Relaxed surfaces of ZnMnGeO4 (Pnma)

Miller indices refer to the conventional cell with roughly a = 10.6 Å, b = 6.2 Å, c = 5.0 Å. A slab's termination, or an adsorbate's site, needn't be the most stable one. Unless it was free, the lattice is the bulk crystal's, which may come from another functional.

A (100) slab (4 Ge, 4 Mn, 16 O and 4 Zn atoms), relaxed in r2SCAN+rVV10+U:
28
Lattice="4.9631 0 0 0 6.1666 0 0 0 24.3443" pbc="T T F"
Mn 2.669 4.625 7.494
O 3.575 0.127 7.777
O 3.575 2.956 7.777
Ge 2.834 1.542 8.491
O 1.116 1.542 8.67
O 1.266 4.625 8.956
Zn 0.018 0.047 9.511
Zn 0.018 3.036 9.511
O 3.672 1.542 10.09
O 3.857 4.625 10.423
Ge 2.127 4.625 10.556
O 1.316 3.242 11.275
O 1.316 6.008 11.275
Mn 2.427 1.542 11.854
Mn 4.909 4.625 12.491
O 3.797 0.159 13.069
O 3.797 2.925 13.069
Ge 4.608 1.542 13.788
O 1.375 1.542 13.922
O 1.189 4.625 14.256
Zn 2.499 3.131 14.833
Zn 2.499 6.119 14.833
O 3.746 1.542 15.388
O 3.596 4.625 15.676
Ge 0.35 4.625 15.855
O 1.092 3.21 16.568
O 1.092 6.04 16.568
Mn 0.186 1.542 16.85

A (201) slab (12 Ge, 12 Mn, 48 O and 12 Zn atoms), relaxed in r2SCAN+rVV10+U:
84
Lattice="6.1666 0 0 0 14.5468 0 0 0 25.9174" pbc="T T F"
O 4.633 12.353 7.221
O 1.69 1.637 7.469
Zn 0.304 2.774 7.85
Mn 4.707 14.216 7.917
O 4.592 9.338 8.039
O 4.783 1.762 8.084
Ge 4.591 11.084 8.349
Ge 1.656 0.592 8.841
O 0.297 14.012 9.025
O 3.009 14.056 9.096
O 6.145 6.838 9.225
O 2.959 6.879 9.207
Zn 3.15 8.914 9.412
Zn 5.98 8.888 9.414
Mn 1.509 12.234 9.412
O 5.96 3.725 9.457
O 3.168 11.041 9.477
O 5.979 11.052 9.521
Ge 4.508 2.615 9.621
Mn 4.529 5.588 9.596
O 3.262 3.814 9.695
Ge 1.475 6.802 10.126
O 1.559 1.355 10.478
O 1.473 8.565 10.603
Mn 1.524 3.505 10.829
O 4.621 1.47 10.95
O 4.563 8.954 10.921
Zn 0.029 0.083 11.122
Zn 3.101 0.036 11.16
Mn 4.642 11.104 11.352
O 1.567 13.132 11.378
O 1.487 5.66 11.462
O 4.666 13.216 11.62
O 4.566 6.038 11.668
Ge 4.568 7.76 12.166
Ge 1.579 11.914 12.614
O 0.095 3.42 12.668
O 2.897 3.413 12.706
O 0.182 10.828 12.656
O 2.957 10.813 12.669
Mn 1.502 8.958 12.786
Zn 3.036 5.568 12.959
Zn 6.119 5.591 12.959
Mn 4.585 2.202 13.132
O 6.04 0.347 13.249
O 5.981 7.747 13.213
O 3.265 0.332 13.262
O 3.179 7.74 13.25
Ge 4.663 13.792 13.304
Ge 1.484 3.4 13.753
O 1.483 5.122 14.25
O 1.582 12.49 14.298
O 4.57 5.5 14.456
O 4.65 12.574 14.541
Mn 1.558 0.056 14.566
Zn 0.017 11.123 14.759
Zn 3.112 11.077 14.796
O 1.48 2.205 14.997
O 1.537 9.69 14.969
Mn 4.606 7.655 15.089
O 4.556 2.594 15.315
O 4.642 9.805 15.44
Ge 4.558 4.358 15.792
O 0.177 7.346 16.224
Mn 1.445 5.572 16.323
Ge 1.424 8.545 16.298
O 0.084 0.119 16.443
O 2.895 0.107 16.397
Zn 0.066 2.246 16.507
Zn 2.896 2.271 16.503
O 2.876 7.434 16.462
Mn 4.591 13.473 16.507
O 3.061 4.322 16.693
O 6.042 4.281 16.711
O 6.092 11.65 16.822
O 3.38 11.694 16.894
Ge 4.739 10.568 17.077
Ge 1.507 0.076 17.569
O 1.699 9.398 17.834
O 1.508 1.822 17.879
Mn 1.624 11.49 18.002
Zn 3.386 8.386 18.068
O 4.774 9.521 18.449
O 1.549 13.353 18.698

A (121) slab (20 Ge, 20 Mn, 80 O and 20 Zn atoms), relaxed in r2SCAN+rVV10+U:
140
Lattice="11.6857 0 0 4.2158 10.9516 0 0 0 27.1087" pbc="T T F"
O 5.964 3.514 7.211
O 9.67 0.035 7.46
O 0.892 0.974 7.523
O 6.456 0.61 7.689
O 14.504 7.563 7.765
O 8.836 7.917 7.998
Mn 10.035 9.669 8.022
O 11.59 8.457 8.138
Ge 5.79 2.143 8.225
Mn 7.503 4.369 8.158
Ge 11.127 0.513 8.333
O 5.873 8.574 8.383
Mn 13.385 9.211 8.428
Zn 8.339 1.096 8.484
Zn 2.431 1.343 8.493
O 12.127 5.531 8.538
Zn 10.559 6.913 8.522
Zn 4.648 6.96 8.457
Ge 13.689 6.293 8.632
Ge 7.328 7.712 8.827
O 9.402 4.848 8.865
O 3.393 5.278 8.917
O 6.587 6.062 8.859
O 4.223 1.906 9.066
Mn 11.427 3.617 9.124
O 10.349 1.885 9.234
O 7.194 2.546 9.366
O 15.379 10.314 9.709
O 1.568 2.819 9.797
O 9.647 10.025 10.091
O 12.578 10.751 10.088
O 2.306 0.21 10.268
Mn 3.532 3.771 10.32
O 13.421 7.291 10.269
Mn 5.418 9.323 10.409
Ge 9.497 5.203 10.587
O 10.233 6.823 10.593
O 4.613 7.239 10.582
O 7.397 7.936 10.607
Zn 4.245 0.576 10.922
Zn 10.089 0.631 10.949
Zn 6.346 6.178 10.984
Ge 11.098 10.545 10.963
Ge 1.629 1.634 11.108
O 10.95 4.332 11.176
Zn 12.058 6.049 11.17
Ge 3.123 6.836 11.346
O 5.318 4.194 11.368
Mn 7.196 2.878 11.47
O 8.032 4.989 11.49
O 2.452 5.205 11.633
Mn 9.165 8.397 11.619
O 6.152 1.035 11.751
O 3.12 2.118 11.928
O 11.844 1.416 12.001
O 9.04 2.091 12.208
O 11.141 9.442 12.343
O 5.436 9.446 12.586
O 8.327 10.214 12.641
O 13.976 10.5 12.79
Mn 10.952 3.155 13.038
O 3.023 7.472 12.985
Ge 5.352 4.535 13.096
O 5.971 6.211 13.083
O 12.023 6.617 13.087
Mn 12.918 8.682 13.124
O 9.119 7.259 13.422
Ge 6.847 9.963 13.519
Zn 0 0 13.554
Zn 5.843 0 13.554
Ge 9.055 0.989 13.59
Zn 2.108 5.475 13.554
Zn 7.951 5.476 13.554
O 6.783 3.694 13.687
Mn 2.985 2.27 13.984
O 3.88 4.334 14.021
O 9.931 4.741 14.026
Ge 10.55 6.417 14.012
O 12.879 3.48 14.123
Mn 4.95 7.797 14.069
O 1.926 0.452 14.319
O 7.575 0.738 14.468
O 10.466 1.507 14.523
O 4.761 1.51 14.766
O 6.863 8.861 14.901
O 4.058 9.536 15.108
O 12.783 8.835 15.18
O 9.75 9.917 15.358
Mn 6.737 2.555 15.489
O 13.451 5.746 15.476
O 7.87 5.963 15.619
Mn 8.706 8.074 15.637
O 10.584 6.758 15.74
Ge 12.779 4.115 15.762
Zn 3.844 4.903 15.937
O 4.952 6.62 15.933
Ge 14.274 9.319 16
Ge 4.804 0.407 16.146
Zn 9.556 4.774 16.124
Zn 5.813 10.322 16.159
Zn 11.657 10.376 16.186
O 8.505 3.016 16.502
O 11.29 3.714 16.527
O 5.669 4.129 16.516
Ge 6.405 5.749 16.521
Mn 10.484 1.629 16.699
O 2.481 3.661 16.84
Mn 12.37 7.181 16.787
O 13.596 10.743 16.841
O 3.324 0.202 17.021
O 6.256 0.927 17.018
O 14.334 8.133 17.311
O 0.523 0.639 17.4
O 8.709 8.406 17.742
O 5.553 9.068 17.876
Mn 4.476 7.335 17.983
O 11.679 9.046 18.042
O 9.315 4.891 18.25
O 12.509 5.675 18.192
O 6.5 6.105 18.243
Ge 8.574 3.241 18.282
Ge 2.213 4.66 18.476
Zn 5.342 4.039 18.586
O 3.775 5.422 18.573
Zn 13.471 9.609 18.615
Zn 7.563 9.857 18.624
Mn 2.517 1.742 18.679
O 10.029 2.379 18.726
Zn 11.254 3.994 18.651
Ge 4.775 10.44 18.776
Mn 8.4 6.584 18.949
Ge 10.112 8.809 18.883
O 4.313 2.494 18.971
Mn 5.868 1.283 19.086
O 7.067 3.035 19.111
O 1.398 3.39 19.344
O 9.446 10.342 19.42
O 15.01 9.979 19.585
O 6.232 10.918 19.648
O 9.938 7.438 19.897

A (101) slab (12 Ge, 12 Mn, 48 O and 12 Zn atoms), relaxed in r2SCAN+rVV10+U:
84
Lattice="6.1666 0 0 0 11.7351 0 0 0 27.7721" pbc="T T F"
O 1.683 0.478 7.641
O 2.749 5.73 7.587
Zn 0.357 1.742 7.693
O 5.955 5.737 7.687
Zn 3.327 7.518 7.743
O 4.797 0.81 8.114
Mn 4.407 4.749 8.46
Ge 1.234 6.122 8.507
O 1.61 7.873 8.629
O 4.646 8.511 8.619
Mn 4.737 10.588 8.661
O 5.955 3.021 8.994
O 3.222 3.124 9.129
Ge 1.654 11.64 9.273
Ge 4.506 2 9.408
O 0.276 10.634 9.767
O 3.023 10.664 9.771
O 1.414 5.456 10.17
O 4.517 5.938 10.214
Ge 4.639 7.721 10.202
Mn 1.517 3.245 10.352
Mn 1.556 8.943 10.447
O 1.579 1.079 10.629
O 4.623 1.279 10.999
O 6.033 7.97 11.224
O 3.259 8.035 11.256
Zn 0.045 0.015 11.623
Zn 6.121 5.82 11.609
Zn 2.975 5.907 11.587
Zn 3.112 11.715 11.665
O 0.134 3.745 12.119
O 2.892 3.766 12.114
O 1.581 10.428 12.244
O 4.672 10.606 12.564
Mn 4.593 2.695 12.803
O 4.6 6.239 13.014
Mn 4.651 8.496 13.003
O 1.51 5.885 13.074
Ge 1.518 4.098 13.173
O 3.283 0.985 13.542
O 6.042 0.994 13.511
Ge 1.59 9.665 13.801
Ge 4.673 11.707 13.971
O 0.2 8.653 14.231
O 2.959 8.644 14.261
Ge 4.601 5.54 14.599
O 4.594 3.752 14.699
Mn 1.567 1.141 14.77
O 1.517 3.398 14.758
Mn 1.509 6.943 14.97
O 1.589 10.766 15.209
O 4.664 10.945 15.528
O 3.217 5.892 15.654
O 5.976 5.871 15.658
Zn 0.028 9.658 16.108
Zn 6.058 3.73 16.186
Zn 3.038 3.818 16.164
Zn 3.128 9.622 16.15
O 0.176 1.602 16.517
O 2.95 1.667 16.549
O 1.54 8.359 16.774
O 4.662 8.559 17.143
Mn 4.639 0.695 17.326
Mn 4.6 6.392 17.421
Ge 1.555 1.916 17.571
O 1.434 3.699 17.559
O 4.497 4.182 17.603
O 3.359 10.739 18.005
O 6.106 10.709 18.001
Ge 1.422 7.638 18.365
Ge 4.737 9.733 18.5
O 0.139 6.514 18.643
O 2.871 6.617 18.778
O 4.693 1.765 19.144
Mn 1.653 10.785 19.111
O 1.563 1.127 19.154
Ge 4.317 3.516 19.266
Mn 1.324 4.889 19.313
O 1.714 8.828 19.658
Zn 0.243 2.12 20.03
O 2.872 3.902 20.086
Zn 3.441 7.896 20.079
O 4.766 9.16 20.131
O 5.832 3.908 20.185
